Relaxed surfaces of HfNa2Te3 (C2/m)

Miller indices refer to the conventional cell with roughly a = 7.4 Å, b = 12.8 Å, c = 7.7 Å, beta = 108.7°. A slab's termination, or an adsorbate's site, needn't be the most stable one. Unless it was free, the lattice is the bulk crystal's, which may come from another functional.

A (131) slab (6 Hf, 12 Na and 18 Te atoms), relaxed in r2SCAN+rVV10 with the first 12 atoms held:
36
Lattice="9.8375 0 0 -4.2469 11.575 0 0 0 21.5366" pbc="T T F"
Te 1.285 0.387 10.599
Te 3.326 4.533 10.577
Te -1.055 6.481 10.695
Hf -1.922 9.253 10.741
Na 3.853 11.155 10.659
Na 4.213 1.546 10.768
Hf 6.101 5.413 10.795
Na 2.089 7.333 10.768
Te 5.234 8.185 10.842
Te 7.14 2.704 10.938
Na 0.325 3.511 10.877
Te 0.853 10.133 10.959
Te 3.937 1.666 7.247
Te 2.279 6.946 7.232
Te 4.367 11.214 7.278
Na 1.388 10.098 7.5
Na 7.2 2.328 7.592
Te 0.551 3.292 7.616
Na -0.757 6.276 7.57
Na 5.139 8.211 7.632
Hf 1.326 0.543 7.885
Hf 3.189 4.424 7.854
Te 6.015 5.158 7.875
Te -1.706 9.47 7.856
Hf 7.1 2.548 13.651
Te 5.884 5.196 13.68
Te -1.836 9.509 13.661
Hf 0.99 10.242 13.683
Na 1.226 0.763 13.944
Na -0.96 6.455 13.905
Te 3.628 11.375 13.92
Na 2.791 4.569 14.036
Na 4.936 8.391 13.966
Te 4.488 1.426 14.29
Te -0.188 3.453 14.259
Te 1.899 7.72 14.304

A (131) slab with CO added as an adsorbate (1 C, 6 Hf, 12 Na, 1 O and 18 Te atoms), relaxed in r2SCAN+rVV10 with the first 24 atoms held:
38
Lattice="9.8375 0 0 -4.2469 11.575 0 0 0 21.5366" pbc="T T F"
Te 3.937 1.666 5.997
Te 2.279 6.946 5.982
Te 4.367 11.214 6.028
Na 7.2 2.328 6.342
Na -0.757 6.276 6.32
Na 1.388 10.098 6.25
Te 0.551 3.292 6.366
Na 5.139 8.211 6.382
Hf 1.326 0.543 6.635
Hf 3.189 4.424 6.604
Te 6.015 5.158 6.625
Te -1.706 9.47 6.606
Te 1.285 0.387 9.349
Te 3.326 4.533 9.327
Te -1.055 6.481 9.445
Na 3.853 11.155 9.409
Na 4.213 1.546 9.518
Hf 6.101 5.413 9.545
Na 2.089 7.333 9.518
Hf -1.922 9.253 9.491
Na 0.325 3.511 9.627
Te 5.234 8.185 9.592
Te 7.14 2.704 9.688
Te 0.853 10.133 9.709
Hf 7.104 2.598 12.398
Te 5.896 5.22 12.443
Te -1.829 9.507 12.402
Hf 1.1 10.24 12.486
Na -0.941 6.463 12.631
Na 1.243 0.762 12.661
Na 4.981 8.408 12.728
Na 2.819 4.516 12.75
Te 3.653 11.416 12.813
Te 4.488 1.478 12.951
Te -0.165 3.462 12.982
Te 1.968 7.66 12.985
C 0.391 10.193 14.653
O 0.048 10.158 15.734

A (131) slab with CO added as an adsorbate (1 C, 6 Hf, 12 Na, 1 O and 18 Te atoms), relaxed in r2SCAN+rVV10 with the first 24 atoms held:
38
Lattice="9.8375 0 0 -4.2469 11.575 0 0 0 21.5366" pbc="T T F"
Te 3.937 1.666 5.997
Te 2.279 6.946 5.982
Te 4.367 11.214 6.028
Na 7.2 2.328 6.342
Na -0.757 6.276 6.32
Na 1.388 10.098 6.25
Te 0.551 3.292 6.366
Na 5.139 8.211 6.382
Hf 1.326 0.543 6.635
Hf 3.189 4.424 6.604
Te 6.015 5.158 6.625
Te -1.706 9.47 6.606
Te 1.285 0.387 9.349
Te 3.326 4.533 9.327
Te -1.055 6.481 9.445
Na 3.853 11.155 9.409
Na 4.213 1.546 9.518
Hf 6.101 5.413 9.545
Na 2.089 7.333 9.518
Hf -1.922 9.253 9.491
Na 0.325 3.511 9.627
Te 5.234 8.185 9.592
Te 7.14 2.704 9.688
Te 0.853 10.133 9.709
Hf 7.089 2.552 12.401
Te 5.873 5.196 12.43
Te -1.844 9.526 12.406
Hf 0.982 10.253 12.431
Na 1.21 0.771 12.698
Na -0.988 6.475 12.656
Na 4.952 8.381 12.728
Te 3.619 11.381 12.668
Na 2.784 4.574 12.771
Te 4.475 1.435 13.044
Te -0.198 3.466 13.004
Te 1.875 7.729 13.066
C 4.63 8.904 15.251
O 4.313 9.18 16.295

A (131) slab (6 Hf, 12 Na and 18 Te atoms), relaxed in HSE06+D4 with the first 24 atoms held:
36
Lattice="9.8375 0 0 -4.2469 11.575 0 0 0 21.5366" pbc="T T F"
Te 3.937 1.666 5.997
Te 2.279 6.946 5.982
Te 4.367 11.214 6.028
Na 7.2 2.328 6.342
Na -0.757 6.276 6.32
Na 1.388 10.098 6.25
Te 0.551 3.292 6.366
Na 5.139 8.211 6.382
Hf 1.326 0.543 6.635
Hf 3.189 4.424 6.604
Te 6.015 5.158 6.625
Te -1.706 9.47 6.606
Te 1.285 0.387 9.349
Te 3.326 4.533 9.327
Te -1.055 6.481 9.445
Na 3.853 11.155 9.409
Na 4.213 1.546 9.518
Hf 6.101 5.413 9.545
Na 2.089 7.333 9.518
Hf -1.922 9.253 9.491
Na 0.325 3.511 9.627
Te 5.234 8.185 9.592
Te 7.14 2.704 9.688
Te 0.853 10.133 9.709
Hf 7.089 2.543 12.397
Te 5.867 5.173 12.418
Te -1.844 9.518 12.395
Hf 0.97 10.241 12.432
Na -0.973 6.449 12.638
Na 2.773 4.589 12.728
Te 3.599 11.378 12.661
Na 1.227 0.751 12.805
Na 4.892 8.38 12.775
Te 4.485 1.425 13.023
Te -0.193 3.448 12.973
Te 1.871 7.714 13.021

A (131) slab with CO added as an adsorbate (1 C, 6 Hf, 12 Na, 1 O and 18 Te atoms), relaxed in HSE06+D4 with the first 24 atoms held:
38
Lattice="9.8375 0 0 -4.2469 11.575 0 0 0 21.5366" pbc="T T F"
Te 3.937 1.666 5.997
Te 2.279 6.946 5.982
Te 4.367 11.214 6.028
Na 7.2 2.328 6.342
Na -0.757 6.276 6.32
Na 1.388 10.098 6.25
Te 0.551 3.292 6.366
Na 5.139 8.211 6.382
Hf 1.326 0.543 6.635
Hf 3.189 4.424 6.604
Te 6.015 5.158 6.625
Te -1.706 9.47 6.606
Te 1.285 0.387 9.349
Te 3.326 4.533 9.327
Te -1.055 6.481 9.445
Na 3.853 11.155 9.409
Na 4.213 1.546 9.518
Hf 6.101 5.413 9.545
Na 2.089 7.333 9.518
Hf -1.922 9.253 9.491
Na 0.325 3.511 9.627
Te 5.234 8.185 9.592
Te 7.14 2.704 9.688
Te 0.853 10.133 9.709
Hf 7.1 2.591 12.392
Te 5.891 5.199 12.435
Te -1.82 9.52 12.393
Hf 1.082 10.242 12.477
Na -0.943 6.463 12.619
Na 1.256 0.774 12.657
Na 2.82 4.529 12.778
Na 4.96 8.411 12.797
Te 3.635 11.422 12.792
Te 4.483 1.47 12.927
Te -0.165 3.458 12.947
Te 1.942 7.667 12.983
C 0.436 10.211 14.694
O 0.128 10.188 15.777
